Relaxed point defects in MgHgSeS (R3m)

Each is one defect in a periodic cell, named by the atoms that it adds and removes. Nearby atoms may have rearranged, and its site needn't be the most stable one. Unless it was free, the lattice is the bulk crystal's, which may come from another functional.

One interstitial Br atom (BrHg12Mg12S12Se12, charge -1), loosely relaxed in r2SCAN+rVV10:
49
Lattice="-8.3446 2.4089 -6.807 -2.0862 -8.4311 -6.807 -10.4308 1.2044 6.807" pbc="T T T"
Hg -10.446 -3.59 -10.502
Se -8.409 -4.856 -9.417
Se -12.552 -4.718 -9.363
Mg -8.365 -4.828 -6.858
Mg -12.539 -4.963 -6.803
Mg -4.193 -4.869 -6.823
Mg -16.641 -4.783 -6.797
Mg -10.476 -1.194 -6.753
Mg -6.314 -1.193 -6.824
Mg -14.596 -1.198 -6.712
S -6.287 -6.054 -6.248
S -10.42 -6.014 -6.195
S -8.388 -2.415 -6.249
S -16.681 -2.401 -6.126
S -10.13 1.381 -6.061
S -12.554 -2.741 -5.985
Hg -14.565 -5.978 -3.737
Hg -6.316 -6.018 -3.712
Hg -8.372 -2.458 -3.712
Hg -4.14 -2.39 -3.729
Hg -6.244 1.178 -3.694
Hg -10.425 -6.021 -3.647
Hg -16.715 -2.42 -3.551
Hg -10.214 1.332 -3.566
Hg -12.5 -2.403 -3.51
Hg -14.585 1.214 -3.514
Se -6.322 -3.647 -2.682
Se -1.999 -3.62 -2.688
Se -4.132 0.081 -2.691
Se -14.625 -3.639 -2.559
Se -8.276 -0.078 -2.557
Se -16.722 -0.001 -2.559
Se -12.424 0.052 -2.643
Se -8.354 -7.192 -2.536
Se -10.403 -3.642 -2.535
Br -4.191 -2.418 -0.586
Mg -12.618 -0.057 -0.101
Mg -12.357 -7.132 -0.049
Mg -10.379 -3.584 0.011
Mg -8.483 0.057 0.003
Mg -4.186 -0.04 0.05
S -14.68 -1.246 0.524
S -10.528 -1.184 0.548
S -12.551 2.317 0.544
S -12.477 -4.75 0.567
S -16.613 2.413 0.568
S -6.564 -1.064 0.821
Hg -10.38 -1.189 3.077
Se -10.434 1.207 4.181

One interstitial Br atom (BrHg12Mg12S12Se12, charge +1), relaxed in r2SCAN+rVV10:
49
Lattice="-8.3446 2.4089 -6.807 -2.0862 -8.4311 -6.807 -10.4308 1.2044 6.807" pbc="T T T"
Mg -10.446 -6.021 -13.576
Hg -10.586 -3.647 -10.471
Se -8.551 -4.93 -9.38
Se -12.692 -4.775 -9.334
Mg -16.718 -4.859 -6.802
Mg -8.368 -4.83 -6.818
Mg -12.444 -4.741 -6.763
Mg -10.432 -1.191 -6.762
Mg -14.75 -1.286 -6.625
S -6.271 -6.038 -6.259
S -8.386 -2.411 -6.251
S -12.546 -2.35 -6.22
S -10.429 -6.023 -6.132
S -14.535 -5.875 -6.149
S -16.824 -2.487 -6.127
S -10.439 1.202 -6.088
Br -4.991 -2.864 -5.352
Hg -6.393 -6.035 -3.782
Hg -8.432 -2.518 -3.771
Hg -12.646 -2.572 -3.715
Hg -6.359 1.1 -3.663
Hg -14.766 1.17 -3.695
Hg -14.607 -6.142 -3.619
Hg -10.409 -6.01 -3.555
Hg -16.908 -2.538 -3.592
Hg -10.118 1.377 -3.571
Se -14.748 -3.708 -2.661
Se -8.374 -7.319 -2.569
Se -10.533 -3.595 -2.565
Se -16.813 -0.087 -2.65
Se -12.661 -0.11 -2.592
Se -2.088 -3.68 -2.525
Hg -4.381 -2.53 -2.532
Se -8.382 -0.172 -2.521
Se -4.234 0.032 -2.518
Se -6.591 -3.805 -2.356
S -13.913 -0.826 -0.799
Mg -14.578 -3.534 -0.126
Mg -16.652 -0.01 -0.11
Mg -10.48 -3.617 0.008
Mg -8.235 0.02 0.052
Mg -4.158 0.005 0.052
Mg -12.04 0.265 0.095
S -12.577 -4.798 0.614
S -6.212 -1.257 0.599
S -16.71 2.358 0.614
S -10.257 -1.224 0.669
Hg -10.504 -1.158 3.207
Se -10.444 1.197 4.284

One interstitial Br atom (BrHg12Mg12S12Se12, atomic moments summing to 0.7 μB), relaxed in r2SCAN+rVV10:
49
Lattice="-8.3446 2.4089 -6.807 -2.0862 -8.4311 -6.807 -10.4308 1.2044 6.807" pbc="T T T"
Hg -10.481 -3.674 -10.5
Se -12.543 -4.857 -9.376
Se -8.439 -4.877 -9.349
Mg -16.72 -4.826 -6.799
Mg -12.483 -4.772 -6.798
Mg -8.363 -4.829 -6.773
Mg -10.422 -1.24 -6.757
Mg -14.727 -1.276 -6.499
S -14.575 -5.974 -6.253
S -10.417 1.213 -6.312
S -10.441 -6.028 -6.164
S -6.272 -6.035 -6.186
S -12.534 -2.396 -6.151
S -8.362 -2.416 -6.185
S -16.815 -2.482 -6.03
Br -5.093 -2.941 -5.084
Hg -10.363 1.243 -3.805
Hg -14.645 -6.214 -3.738
Hg -6.238 -6.033 -3.663
Hg -8.34 -2.389 -3.662
Hg -6.335 1.185 -3.697
Hg -10.4 -6.003 -3.608
Hg -12.592 -2.512 -3.57
Hg -14.734 1.188 -3.57
Hg -16.732 -2.439 -3.452
Se -12.473 0.026 -2.814
Se -14.67 -3.817 -2.659
Se -16.899 0.037 -2.659
Se -8.352 -7.247 -2.562
Se -10.449 -3.61 -2.56
Se -8.391 -0.005 -2.57
Se -2.082 -3.709 -2.515
Se -4.255 0.045 -2.515
Hg -4.372 -2.53 -2.384
Se -6.602 -3.814 -2.213
S -14.268 -1.013 -0.637
Mg -12.241 0.158 -0.232
Mg -14.612 -3.495 -0.084
Mg -16.589 -0.071 -0.085
Mg -12.497 -7.216 -0.042
Mg -10.453 -3.635 0.009
Mg -8.288 0.006 0.008
Mg -4.199 0.024 0.05
S -12.568 -4.799 0.587
S -10.374 -1.204 0.555
S -16.697 2.352 0.584
S -6.257 -1.226 0.656
Hg -10.612 -1.141 3.071
Se -10.433 1.205 4.203
